Relaxed structures from a DFT study of these cases:
- tricarbonyl(trimethylenemethane)ruthenium adsorbed on a full inhibitor layer of diethyl sulfide (bound by Et2S → C4H9S* + ½ H2; 2.7 per nm²) on bare Cu(111)
- the reaction Ru(tmm)(CO)3 → Ru(tmm)(CO)2* + CO* (Ru(tmm)(CO)3 = tricarbonyl(trimethylenemethane)ruthenium) at a full inhibitor layer of diethyl sulfide (bound by Et2S → C4H9S* + ½ H2; 2.7 per nm²) on bare Cu(111)
- the reaction [C4H9S]* + Ru(tmm)(CO)3 → [C4H9S]Ru(tmm)(CO)2* + CO (Ru(tmm)(CO)3 = tricarbonyl(trimethylenemethane)ruthenium) at a full inhibitor layer of diethyl sulfide (bound by Et2S → C4H9S* + ½ H2; 2.7 per nm²) on bare Cu(111)
- tricarbonyl(trimethylenemethane)ruthenium adsorbed on a full inhibitor layer of diethyl sulfide (bound by Et2S → C4H9S* + ½ H2; 2.7 per nm²), less one molecule per cell, on bare Cu(111)
- the reaction Ru(tmm)(CO)3 → Ru(tmm)(CO)2* + CO* (Ru(tmm)(CO)3 = tricarbonyl(trimethylenemethane)ruthenium) at a full inhibitor layer of diethyl sulfide (bound by Et2S → C4H9S* + ½ H2; 2.7 per nm²), less one molecule per cell, on bare Cu(111)

They can include metastable forms and reference structures, such as a clean host or a free molecule. Learned potentials proposed many of the starting structures, and made any amorphous part.

A slab (C16Cu108H36S4), relaxed in r2SCAN+rVV10 with the first 54 atoms held:
164
Lattice="13.0813 0 0 -6.5407 11.3288 0 0 0 25" pbc="T T F"
Cu 2.907 0 6
Cu 7.267 0 6
Cu 11.628 0 6
Cu 0.727 1.259 6
Cu 5.087 1.259 6
Cu 9.448 1.259 6
Cu -1.454 2.518 6
Cu 2.907 2.518 6
Cu 7.267 2.518 6
Cu 0.727 3.776 6
Cu 5.087 3.776 6
Cu 9.448 3.776 6
Cu -1.454 5.035 6
Cu 2.907 5.035 6
Cu 7.267 5.035 6
Cu -3.634 6.294 6
Cu 0.727 6.294 6
Cu 5.087 6.294 6
Cu -1.454 7.553 6
Cu 2.907 7.553 6
Cu 7.267 7.553 6
Cu -3.634 8.811 6
Cu 0.727 8.811 6
Cu 5.087 8.811 6
Cu -5.814 10.07 6
Cu -1.453 10.07 6
Cu 2.907 10.07 6
Cu 1.454 0 8.056
Cu 5.814 0 8.056
Cu 10.174 0 8.056
Cu -0.727 1.259 8.056
Cu 3.634 1.259 8.056
Cu 7.994 1.259 8.056
Cu 1.454 2.518 8.056
Cu 5.814 2.518 8.056
Cu 10.174 2.518 8.056
Cu -0.727 3.776 8.056
Cu 3.634 3.776 8.056
Cu 7.994 3.776 8.056
Cu -2.907 5.035 8.056
Cu 1.454 5.035 8.056
Cu 5.814 5.035 8.056
Cu -0.727 6.294 8.056
Cu 3.634 6.294 8.056
Cu 7.994 6.294 8.056
Cu -2.907 7.553 8.056
Cu 1.454 7.553 8.056
Cu 5.814 7.553 8.056
Cu -5.087 8.811 8.056
Cu -0.727 8.811 8.056
Cu 3.634 8.811 8.056
Cu -2.907 10.07 8.056
Cu 1.454 10.07 8.056
Cu 5.814 10.07 8.056
Cu -0.005 0.011 10.128
Cu 6.541 1.248 10.069
Cu 10.913 1.219 10.114
Cu 2.164 1.255 10.112
Cu 0.009 2.51 10.129
Cu 4.328 2.5 10.1
Cu 8.725 2.517 10.099
Cu 2.155 3.755 10.138
Cu 6.536 3.774 10.102
Cu 10.871 3.752 10.108
Cu -0.01 5.013 10.087
Cu 4.347 5.017 10.082
Cu 8.707 4.997 10.133
Cu -2.194 6.285 10.104
Cu 2.164 6.279 10.079
Cu 6.533 6.266 10.083
Cu -0.032 7.541 10.099
Cu 4.344 7.542 10.077
Cu 8.72 7.539 10.101
Cu 2.185 8.822 10.116
Cu 6.525 8.807 10.066
Cu -4.363 10.041 10.097
Cu -0.016 10.059 10.094
Cu 4.348 10.072 10.134
Cu -2.168 11.308 10.095
Cu 2.184 11.301 10.105
Cu -2.182 8.811 10.153
Cu 7.278 0.016 12.098
Cu 9.445 1.24 12.082
Cu 5.105 1.277 12.099
Cu 7.245 2.489 12.091
Cu 11.617 2.468 12.088
Cu 5.064 3.77 12.117
Cu -1.484 5.002 12.093
Cu 2.909 5.042 12.111
Cu 0.732 6.309 12.099
Cu 5.035 6.283 12.114
Cu 9.421 6.259 12.103
Cu 2.891 7.532 12.122
Cu 7.216 7.544 12.072
Cu 5.076 8.747 12.086
Cu 0.722 8.789 12.092
Cu 7.273 10.028 12.092
Cu -3.617 11.291 12.061
Cu 0.747 1.215 12.22
Cu 2.952 2.505 12.209
Cu 0.67 3.851 12.204
Cu 7.175 5.036 12.172
Cu -1.447 7.469 12.195
Cu -3.696 8.791 12.201
Cu -1.389 10.13 12.221
Cu 9.462 3.703 12.305
Cu 2.869 10.051 12.272
Cu 5.139 11.262 12.267
S -2.395 8.399 14.087
S 1.603 2.203 14.187
C 0.615 3.69 14.205
S 8.085 5.341 14.212
C -1.409 9.872 14.223
C 5.158 10.878 14.24
C 9.024 3.818 14.289
H 8.319 3.016 14.529
H -0.387 3.397 14.522
S 3.464 10.248 14.511
H 7.271 0.194 14.637
H 6.054 8.94 14.643
H -0.431 9.572 14.606
H 11.71 0.552 14.679
H 9.494 1.229 14.679
H 5.252 4.311 14.713
H -5.897 10.279 14.678
H -3.055 11.173 14.686
H 2.195 5.049 14.818
H 5.065 0.575 14.926
H 0.573 5.73 14.875
C 6.164 9.985 14.948
H -2.202 4.662 15.018
C -2.04 10.974 15.044
C 1.153 4.82 15.063
C 9.291 0.378 15.337
H 10.708 2.938 15.303
C 10.162 3.885 15.293
H 6.406 6.366 15.519
C 7.81 0.238 15.589
H 6.356 3.286 15.637
C 5.875 4.266 15.613
C 6.888 5.39 15.622
H -2.796 6.653 15.66
H 8.201 8.055 15.679
H 1.756 0.456 15.828
C -2.756 7.735 15.776
C 1.668 1.538 15.921
H 6.066 10.032 16.043
H 7.44 1.105 16.142
H 1.087 4.603 16.137
H -2.09 10.745 16.119
H 3.759 1.962 16.249
H 1.034 10.67 16.166
H 9.856 0.503 16.265
H 0.683 1.761 16.339
H 9.82 4.076 16.321
C -4.049 8.282 16.347
H -1.878 7.994 16.373
H 5.22 4.343 16.486
H 7.49 5.4 16.535
H -4.008 9.364 16.473
C 2.8 2.129 16.74
H 2.677 3.202 16.874
H -4.258 7.832 17.322
H 2.837 1.661 17.728

A slab (C23Cu108H42O3RuS4), relaxed in r2SCAN+rVV10 with the first 54 atoms held:
181
Lattice="13.0813 0 0 -6.5407 11.3288 0 0 0 30" pbc="T T F"
Cu 2.907 0 6
Cu 7.267 0 6
Cu 11.628 0 6
Cu 0.727 1.259 6
Cu 5.087 1.259 6
Cu 9.448 1.259 6
Cu -1.454 2.518 6
Cu 2.907 2.518 6
Cu 7.267 2.518 6
Cu 0.727 3.776 6
Cu 5.087 3.776 6
Cu 9.448 3.776 6
Cu -1.454 5.035 6
Cu 2.907 5.035 6
Cu 7.267 5.035 6
Cu -3.634 6.294 6
Cu 0.727 6.294 6
Cu 5.087 6.294 6
Cu -1.454 7.553 6
Cu 2.907 7.553 6
Cu 7.267 7.553 6
Cu -3.634 8.811 6
Cu 0.727 8.811 6
Cu 5.087 8.811 6
Cu -5.814 10.07 6
Cu -1.453 10.07 6
Cu 2.907 10.07 6
Cu 1.454 0 8.056
Cu 5.814 0 8.056
Cu 10.174 0 8.056
Cu -0.727 1.259 8.056
Cu 3.634 1.259 8.056
Cu 7.994 1.259 8.056
Cu 1.454 2.518 8.056
Cu 5.814 2.518 8.056
Cu 10.174 2.518 8.056
Cu -0.727 3.776 8.056
Cu 3.634 3.776 8.056
Cu 7.994 3.776 8.056
Cu -2.907 5.035 8.056
Cu 1.454 5.035 8.056
Cu 5.814 5.035 8.056
Cu -0.727 6.294 8.056
Cu 3.634 6.294 8.056
Cu 7.994 6.294 8.056
Cu -2.907 7.553 8.056
Cu 1.454 7.553 8.056
Cu 5.814 7.553 8.056
Cu -5.087 8.811 8.056
Cu -0.727 8.811 8.056
Cu 3.634 8.811 8.056
Cu -2.907 10.07 8.056
Cu 1.454 10.07 8.056
Cu 5.814 10.07 8.056
Cu 13.072 0.009 10.13
Cu 6.546 1.243 10.07
Cu 10.915 1.228 10.115
Cu 2.165 1.254 10.104
Cu 0.006 2.504 10.12
Cu 4.334 2.499 10.094
Cu 8.73 2.518 10.097
Cu 2.151 3.756 10.127
Cu 6.537 3.771 10.105
Cu 10.873 3.759 10.106
Cu -0.007 5.015 10.084
Cu 4.347 5.015 10.078
Cu 8.7 4.997 10.133
Cu -2.187 6.29 10.096
Cu 2.164 6.283 10.081
Cu 6.537 6.257 10.094
Cu -0.027 7.547 10.104
Cu 4.344 7.539 10.075
Cu 8.72 7.542 10.091
Cu 2.186 8.821 10.124
Cu 6.526 8.802 10.064
Cu -4.36 10.04 10.092
Cu -0.017 10.058 10.105
Cu 4.351 10.078 10.142
Cu -2.166 11.305 10.091
Cu 2.191 11.298 10.115
Cu -2.179 8.815 10.152
Cu -3.618 11.298 12.049
Cu 7.295 0.008 12.106
Cu 9.453 1.246 12.085
Cu 5.105 1.273 12.091
Cu 7.249 2.483 12.079
Cu 11.62 2.487 12.089
Cu 5.057 3.765 12.111
Cu -1.477 5.025 12.088
Cu 2.897 5.035 12.105
Cu 0.731 6.307 12.103
Cu 5.036 6.274 12.099
Cu 9.425 6.258 12.076
Cu 2.891 7.528 12.126
Cu 7.226 7.528 12.075
Cu 5.08 8.745 12.075
Cu 0.723 8.792 12.113
Cu 7.266 10.023 12.074
Cu 0.767 1.212 12.21
Cu 2.94 2.514 12.183
Cu 0.671 3.831 12.189
Cu 7.178 5.027 12.22
Cu -1.448 7.492 12.197
Cu -3.703 8.778 12.183
Cu -1.385 10.137 12.248
Cu 9.463 3.737 12.297
Cu 2.892 10.031 12.302
Cu 5.124 11.291 12.281
C 0.396 3.528 14.147
S -2.532 8.465 14.094
S 1.566 2.18 14.275
H -0.585 3.09 14.348
C 9.044 3.777 14.265
C -1.619 9.99 14.251
C 5.199 10.962 14.265
S 7.842 5.116 14.4
H 8.464 2.874 14.475
H -5.802 10.499 14.508
H -3.345 11.262 14.516
H 7.303 0.181 14.584
H 9.551 1.183 14.56
H 6.25 9.079 14.554
S 3.546 10.233 14.638
H 5.04 7.03 14.667
H -0.674 9.755 14.734
H 11.723 0.615 14.751
H 4.952 4.061 14.774
H -0.032 5.514 14.847
H 4.728 0.693 14.929
H 6.097 2.725 14.852
H 1.667 5.084 14.949
H 3.53 6.034 14.947
C 6.312 10.126 14.866
H -2.294 4.809 15.041
C -2.369 11.081 14.981
C 0.654 4.695 15.078
C 9.318 0.418 15.311
H 10.788 3.065 15.312
C 10.153 3.954 15.288
C 4.228 6.763 15.341
C 5.701 3.579 15.408
H -4.059 7.248 15.407
C 7.83 0.322 15.535
O 0.448 7.894 15.525
C -3.42 8.095 15.666
C 6.793 4.548 15.799
C 1.529 8.204 15.779
H -4.06 8.959 15.864
H 1.534 0.483 15.998
H 7.473 1.254 15.98
C 1.423 1.565 16.026
H 6.306 10.158 15.962
H -2.537 10.849 16.043
H 0.512 4.434 16.137
H 9.861 0.645 16.231
H 1.025 10.837 16.21
H 0.391 1.791 16.309
H 5.196 3.206 16.304
H 9.767 4.102 16.306
H 6.389 5.444 16.265
Ru 3.279 8.513 16.367
H 7.506 4.1 16.497
H -1.875 6.906 16.596
H 6.175 8.127 16.572
H 3.447 1.901 16.677
C 4.445 6.845 16.753
C -2.481 7.786 16.812
H 2.388 3.287 16.931
C 2.437 2.198 16.957
H -1.8 8.615 17.01
H 2.523 5.952 17.232
C 5.318 7.887 17.186
C 3.276 6.66 17.558
H -3.058 7.596 17.721
C 2.869 9.714 17.758
H 2.26 1.87 17.986
H 5.429 8.06 18.25
H 3.349 6.816 18.628
O 2.635 10.399 18.655
O 12.478 0.084 22.263
C -0.35 0.704 23.168

A slab (C22Cu108H42O2RuS4), relaxed in r2SCAN+rVV10 with the first 54 atoms held:
179
Lattice="13.0813 0 0 -6.5407 11.3288 0 0 0 30" pbc="T T F"
Cu 2.907 0 6
Cu 7.267 0 6
Cu 11.628 0 6
Cu 0.727 1.259 6
Cu 5.087 1.259 6
Cu 9.448 1.259 6
Cu -1.454 2.518 6
Cu 2.907 2.518 6
Cu 7.267 2.518 6
Cu 0.727 3.776 6
Cu 5.087 3.776 6
Cu 9.448 3.776 6
Cu -1.454 5.035 6
Cu 2.907 5.035 6
Cu 7.267 5.035 6
Cu -3.634 6.294 6
Cu 0.727 6.294 6
Cu 5.087 6.294 6
Cu -1.454 7.553 6
Cu 2.907 7.553 6
Cu 7.267 7.553 6
Cu -3.634 8.811 6
Cu 0.727 8.811 6
Cu 5.087 8.811 6
Cu -5.814 10.07 6
Cu -1.453 10.07 6
Cu 2.907 10.07 6
Cu 1.454 0 8.056
Cu 5.814 0 8.056
Cu 10.174 0 8.056
Cu -0.727 1.259 8.056
Cu 3.634 1.259 8.056
Cu 7.994 1.259 8.056
Cu 1.454 2.518 8.056
Cu 5.814 2.518 8.056
Cu 10.174 2.518 8.056
Cu -0.727 3.776 8.056
Cu 3.634 3.776 8.056
Cu 7.994 3.776 8.056
Cu -2.907 5.035 8.056
Cu 1.454 5.035 8.056
Cu 5.814 5.035 8.056
Cu -0.727 6.294 8.056
Cu 3.634 6.294 8.056
Cu 7.994 6.294 8.056
Cu -2.907 7.553 8.056
Cu 1.454 7.553 8.056
Cu 5.814 7.553 8.056
Cu -5.087 8.811 8.056
Cu -0.727 8.811 8.056
Cu 3.634 8.811 8.056
Cu -2.907 10.07 8.056
Cu 1.454 10.07 8.056
Cu 5.814 10.07 8.056
Cu 13.073 0.011 10.131
Cu 6.547 1.244 10.07
Cu 10.915 1.23 10.115
Cu 2.166 1.256 10.105
Cu 0.006 2.506 10.12
Cu 4.334 2.5 10.096
Cu 8.73 2.519 10.097
Cu 2.152 3.756 10.128
Cu 6.538 3.773 10.106
Cu 10.873 3.76 10.105
Cu -0.006 5.016 10.084
Cu 4.347 5.016 10.079
Cu 8.701 4.998 10.133
Cu -2.187 6.292 10.095
Cu 2.165 6.284 10.081
Cu 6.537 6.258 10.094
Cu -0.026 7.549 10.103
Cu 4.344 7.54 10.076
Cu 8.72 7.544 10.091
Cu 2.187 8.823 10.125
Cu 6.527 8.804 10.064
Cu -4.36 10.042 10.092
Cu -0.017 10.06 10.104
Cu 4.352 10.079 10.142
Cu -2.165 11.306 10.092
Cu 2.192 11.299 10.116
Cu -2.179 8.816 10.151
Cu -3.618 11.3 12.049
Cu 7.295 0.01 12.106
Cu 9.452 1.248 12.084
Cu 5.106 1.273 12.09
Cu 7.249 2.485 12.08
Cu 11.62 2.49 12.089
Cu 5.06 3.767 12.113
Cu -1.476 5.028 12.087
Cu 2.898 5.037 12.105
Cu 0.731 6.31 12.104
Cu 5.037 6.276 12.098
Cu 9.426 6.261 12.076
Cu 2.892 7.53 12.13
Cu 7.226 7.531 12.075
Cu 5.08 8.747 12.075
Cu 0.724 8.793 12.113
Cu 7.266 10.024 12.075
Cu 0.767 1.214 12.209
Cu 2.941 2.516 12.189
Cu 0.67 3.833 12.19
Cu 7.181 5.03 12.221
Cu -1.447 7.495 12.193
Cu -3.702 8.781 12.183
Cu -1.384 10.134 12.249
Cu 9.464 3.738 12.296
Cu 2.892 10.033 12.307
Cu 5.123 11.296 12.281
C 0.404 3.535 14.149
S -2.541 8.463 14.099
S 1.572 2.185 14.269
C 9.051 3.775 14.264
C -1.617 9.983 14.251
C 5.197 10.975 14.267
H -0.578 3.1 14.356
S 7.861 5.125 14.395
H 8.464 2.878 14.48
H -5.803 10.521 14.507
H -3.332 11.27 14.518
H 7.295 0.162 14.592
H 9.536 1.183 14.556
H 6.256 9.097 14.556
S 3.548 10.237 14.64
H 5.035 7.039 14.664
H -0.673 9.741 14.733
H 11.716 0.628 14.752
H 4.972 4.08 14.768
H 4.749 0.689 14.923
H 6.112 2.741 14.868
H 1.685 5.087 14.941
H -0.014 5.522 14.855
C 6.314 10.145 14.867
H -2.273 4.79 15.029
H 3.526 6.044 14.954
C -2.356 11.082 14.98
C 0.672 4.701 15.079
C 9.311 0.42 15.31
H 10.787 3.049 15.314
C 10.164 3.946 15.284
C 4.227 6.773 15.343
C 5.716 3.603 15.412
H -4.1 7.282 15.406
C 7.824 0.316 15.54
O 0.451 7.902 15.558
C -3.444 8.116 15.667
C 6.81 4.572 15.797
C 1.533 8.214 15.802
H -4.066 8.994 15.862
H 1.553 0.494 15.998
H 7.463 1.25 15.977
C 1.446 1.577 16.024
H 6.31 10.178 15.963
H -2.523 10.855 16.044
H 0.539 4.438 16.138
H 9.855 0.653 16.228
H 1.027 10.835 16.223
H 0.418 1.809 16.316
H 5.205 3.241 16.308
H 9.782 4.108 16.302
H 6.407 5.473 16.255
Ru 3.288 8.521 16.376
H 7.52 4.128 16.5
H -1.942 6.884 16.608
H 6.184 8.136 16.561
H 3.478 1.906 16.654
C 4.455 6.853 16.754
C -2.517 7.787 16.817
C 2.473 2.21 16.942
H 2.43 3.298 16.911
H -1.809 8.594 17.008
H 2.535 5.962 17.245
C 5.332 7.894 17.182
C 3.292 6.669 17.567
H -3.101 7.623 17.728
C 2.893 9.716 17.777
H 2.304 1.887 17.974
H 5.45 8.066 18.245
H 3.37 6.825 18.636
O 2.668 10.391 18.684

A slab (C19Cu108H33O3RuS3), relaxed in r2SCAN+rVV10 with the first 54 atoms held:
167
Lattice="13.0813 0 0 -6.5407 11.3288 0 0 0 25" pbc="T T F"
Cu 2.907 0 6
Cu 7.267 0 6
Cu 11.628 0 6
Cu 0.727 1.259 6
Cu 5.087 1.259 6
Cu 9.448 1.259 6
Cu -1.454 2.518 6
Cu 2.907 2.518 6
Cu 7.267 2.518 6
Cu 0.727 3.776 6
Cu 5.087 3.776 6
Cu 9.448 3.776 6
Cu -1.454 5.035 6
Cu 2.907 5.035 6
Cu 7.267 5.035 6
Cu -3.634 6.294 6
Cu 0.727 6.294 6
Cu 5.087 6.294 6
Cu -1.454 7.553 6
Cu 2.907 7.553 6
Cu 7.267 7.553 6
Cu -3.634 8.811 6
Cu 0.727 8.811 6
Cu 5.087 8.811 6
Cu -5.814 10.07 6
Cu -1.453 10.07 6
Cu 2.907 10.07 6
Cu 1.454 0 8.056
Cu 5.814 0 8.056
Cu 10.174 0 8.056
Cu -0.727 1.259 8.056
Cu 3.634 1.259 8.056
Cu 7.994 1.259 8.056
Cu 1.454 2.518 8.056
Cu 5.814 2.518 8.056
Cu 10.174 2.518 8.056
Cu -0.727 3.776 8.056
Cu 3.634 3.776 8.056
Cu 7.994 3.776 8.056
Cu -2.907 5.035 8.056
Cu 1.454 5.035 8.056
Cu 5.814 5.035 8.056
Cu -0.727 6.294 8.056
Cu 3.634 6.294 8.056
Cu 7.994 6.294 8.056
Cu -2.907 7.553 8.056
Cu 1.454 7.553 8.056
Cu 5.814 7.553 8.056
Cu -5.087 8.811 8.056
Cu -0.727 8.811 8.056
Cu 3.634 8.811 8.056
Cu -2.907 10.07 8.056
Cu 1.454 10.07 8.056
Cu 5.814 10.07 8.056
Cu 0.008 0.008 10.099
Cu 10.9 1.24 10.099
Cu 2.152 1.256 10.131
Cu 6.539 1.253 10.072
Cu 0.001 2.495 10.134
Cu 4.314 2.499 10.102
Cu 8.724 2.52 10.104
Cu 2.153 3.749 10.12
Cu 6.542 3.777 10.098
Cu 10.861 3.758 10.119
Cu -0.005 4.995 10.098
Cu 4.34 5.013 10.078
Cu 8.72 5.007 10.143
Cu -2.191 6.298 10.123
Cu 2.174 6.291 10.102
Cu 6.532 6.28 10.068
Cu -4.347 7.545 10.104
Cu -0.029 7.543 10.105
Cu 4.332 7.529 10.064
Cu -2.177 8.818 10.143
Cu 2.193 8.787 10.135
Cu 6.535 8.817 10.066
Cu -4.367 10.051 10.122
Cu 0.002 10.056 10.088
Cu 4.34 10.066 10.105
Cu -2.175 11.306 10.089
Cu 2.181 11.302 10.104
Cu 5.071 8.748 12.024
Cu 7.28 0.036 12.093
Cu 9.45 1.236 12.114
Cu 5.1 1.281 12.079
Cu 7.251 2.5 12.096
Cu 11.6 2.496 12.107
Cu 5.059 3.761 12.091
Cu -1.483 4.999 12.084
Cu 2.887 4.984 12.087
Cu 7.169 5.048 12.136
Cu -3.634 6.294 12.141
Cu 0.711 6.265 12.076
Cu 5.051 6.26 12.084
Cu 7.226 7.566 12.05
Cu 0.727 8.778 12.093
Cu 7.25 10.059 12.144
Cu -3.613 11.32 12.088
Cu 5.092 11.323 12.129
Cu -1.45 7.513 12.211
Cu -3.671 8.828 12.195
Cu 2.899 10.089 12.207
Cu -1.374 10.155 12.186
Cu 0.708 1.198 12.299
Cu 2.89 2.463 12.289
Cu 0.679 3.738 12.262
Cu 2.926 7.451 12.25
Cu 9.441 3.673 12.362
C 6.322 10.982 13.895
S 8.339 5.548 14.012
H 5.235 10.842 14.043
S -2.271 8.52 14.146
H 6.777 9.993 14.092
C 0.461 4.237 14.248
C 3.346 7.731 14.218
C -1.158 9.917 14.174
C 3.338 2.86 14.335
C 8.859 3.876 14.341
S 2.466 9.286 14.303
H 4.408 7.944 14.393
H -0.174 9.53 14.443
H 7.96 3.283 14.536
Ru 1.423 2.567 14.627
H 4.069 0.229 14.724
O -0.166 5.124 14.694
H 11.663 1.92 14.761
O 4.412 3.06 14.753
C 0.26 0.598 14.913
H 5.533 5.544 14.91
H 5.767 0.517 15.008
H 9.019 0.783 14.995
H 3.309 5.735 15.033
H 1.752 6.547 15.062
H 7.288 7.342 15.11
H -4.335 11.053 15.085
C -1.553 11.08 15.06
C 2.821 6.698 15.199
C -0.521 1.71 15.337
H -2.301 4.289 15.272
C 7.464 6.316 15.448
C 1.549 0.48 15.503
C 9.838 3.789 15.493
H -2.491 6.625 15.555
H 10.055 2.744 15.711
H 4.141 10.316 15.708
C 6.19 5.579 15.782
H -0.08 7.402 15.756
C -2.221 7.655 15.792
C 3.059 10.189 15.795
C 8.876 0.186 15.903
H 7.803 0.038 16.04
H 6.391 4.55 16.082
H -1.681 10.798 16.115
H 2.996 6.981 16.246
H 8.174 6.342 16.278
H -0.588 1.946 16.393
C 1.704 3.23 16.361
H 9.425 4.222 16.416
C -0.855 7.748 16.437
H -3.005 8.097 16.411
H 1.66 0.638 16.569
H 5.659 6.074 16.599
H 2.85 9.54 16.649
H -0.619 8.77 16.736
H 9.253 0.759 16.753
H -0.827 7.117 17.329
O 1.893 3.693 17.395

A slab (C19Cu108H33O3RuS3), relaxed in r2SCAN+rVV10 with the first 54 atoms held:
167
Lattice="13.0813 0 0 -6.5407 11.3288 0 0 0 25" pbc="T T F"
Cu 2.907 0 6
Cu 7.267 0 6
Cu 11.628 0 6
Cu 0.727 1.259 6
Cu 5.087 1.259 6
Cu 9.448 1.259 6
Cu -1.454 2.518 6
Cu 2.907 2.518 6
Cu 7.267 2.518 6
Cu 0.727 3.776 6
Cu 5.087 3.776 6
Cu 9.448 3.776 6
Cu -1.454 5.035 6
Cu 2.907 5.035 6
Cu 7.267 5.035 6
Cu -3.634 6.294 6
Cu 0.727 6.294 6
Cu 5.087 6.294 6
Cu -1.454 7.553 6
Cu 2.907 7.553 6
Cu 7.267 7.553 6
Cu -3.634 8.811 6
Cu 0.727 8.811 6
Cu 5.087 8.811 6
Cu -5.814 10.07 6
Cu -1.453 10.07 6
Cu 2.907 10.07 6
Cu 1.454 0 8.056
Cu 5.814 0 8.056
Cu 10.174 0 8.056
Cu -0.727 1.259 8.056
Cu 3.634 1.259 8.056
Cu 7.994 1.259 8.056
Cu 1.454 2.518 8.056
Cu 5.814 2.518 8.056
Cu 10.174 2.518 8.056
Cu -0.727 3.776 8.056
Cu 3.634 3.776 8.056
Cu 7.994 3.776 8.056
Cu -2.907 5.035 8.056
Cu 1.454 5.035 8.056
Cu 5.814 5.035 8.056
Cu -0.727 6.294 8.056
Cu 3.634 6.294 8.056
Cu 7.994 6.294 8.056
Cu -2.907 7.553 8.056
Cu 1.454 7.553 8.056
Cu 5.814 7.553 8.056
Cu -5.087 8.811 8.056
Cu -0.727 8.811 8.056
Cu 3.634 8.811 8.056
Cu -2.907 10.07 8.056
Cu 1.454 10.07 8.056
Cu 5.814 10.07 8.056
Cu 0.007 0.008 10.097
Cu 10.902 1.241 10.102
Cu 2.153 1.257 10.129
Cu 6.539 1.253 10.072
Cu 0 2.496 10.133
Cu 4.314 2.499 10.102
Cu 8.724 2.521 10.104
Cu 2.152 3.749 10.121
Cu 6.542 3.777 10.098
Cu 10.861 3.759 10.12
Cu -0.004 4.995 10.099
Cu 4.34 5.013 10.077
Cu 8.72 5.008 10.143
Cu -2.19 6.298 10.124
Cu 2.174 6.292 10.101
Cu 6.533 6.281 10.067
Cu -4.346 7.546 10.103
Cu -0.029 7.544 10.105
Cu 4.332 7.529 10.063
Cu -2.176 8.818 10.143
Cu 2.193 8.788 10.134
Cu 6.535 8.818 10.066
Cu -4.367 10.052 10.124
Cu 0.001 10.057 10.089
Cu 4.341 10.068 10.105
Cu -2.176 11.306 10.09
Cu 2.181 11.303 10.103
Cu 7.228 7.566 12.048
Cu 5.071 8.747 12.023
Cu 7.279 0.037 12.092
Cu 9.451 1.237 12.113
Cu 5.101 1.283 12.079
Cu 7.252 2.5 12.096
Cu 11.602 2.495 12.11
Cu 5.06 3.762 12.09
Cu -1.482 5.001 12.086
Cu 2.888 4.986 12.085
Cu 7.17 5.047 12.135
Cu -3.633 6.296 12.14
Cu 0.711 6.266 12.076
Cu 5.052 6.26 12.084
Cu 0.727 8.779 12.093
Cu 7.249 10.06 12.147
Cu -3.615 11.323 12.091
Cu 5.093 11.322 12.132
Cu -1.45 7.515 12.212
Cu 2.928 7.453 12.248
Cu -3.67 8.83 12.193
Cu 2.9 10.089 12.205
Cu -1.377 10.156 12.187
Cu 0.709 1.202 12.285
Cu 2.892 2.465 12.289
Cu 0.679 3.738 12.263
Cu 9.443 3.677 12.364
C 6.313 10.96 13.901
S 8.331 5.556 14.011
H 5.225 10.823 14.046
S -2.271 8.519 14.148
H 6.766 9.97 14.095
C 0.464 4.219 14.248
C 3.35 7.731 14.214
C -1.158 9.916 14.175
C 3.333 2.84 14.334
C 8.867 3.889 14.343
S 2.468 9.286 14.301
H 4.412 7.947 14.391
H -0.173 9.529 14.441
H 7.972 3.289 14.544
Ru 1.417 2.542 14.621
H 4.065 0.22 14.736
O -0.152 5.111 14.7
H 11.654 1.892 14.776
O 4.403 3.045 14.759
C 0.254 0.571 14.922
H 5.534 5.479 14.927
H 5.763 0.519 15.006
H 9.131 0.796 14.961
H 3.32 5.734 15.024
H 1.76 6.54 15.055
H 7.232 7.334 15.086
H -4.344 11.02 15.082
C -1.551 11.077 15.064
C 2.828 6.695 15.193
C -0.526 1.684 15.346
H -2.289 4.314 15.26
C 7.443 6.32 15.441
C 1.545 0.45 15.502
C 9.851 3.814 15.491
H -2.482 6.619 15.551
H 10.073 2.772 15.717
H -0.069 7.403 15.735
H 4.146 10.271 15.733
C 6.193 5.552 15.795
C -2.21 7.648 15.79
C 3.058 10.187 15.796
C 8.925 0.213 15.865
H 7.842 0.111 15.956
H 6.427 4.534 16.113
H -1.668 10.794 16.12
H 3.001 6.976 16.241
H 8.155 6.384 16.267
H -0.582 1.928 16.401
C 1.699 3.203 16.356
H 9.444 4.255 16.412
C -0.84 7.738 16.426
H -2.989 8.088 16.416
H 1.667 0.618 16.566
H 5.65 6.046 16.604
H 9.288 0.776 16.728
H -0.605 8.758 16.736
H 2.803 9.561 16.653
H -0.802 7.096 17.31
O 1.89 3.663 17.39
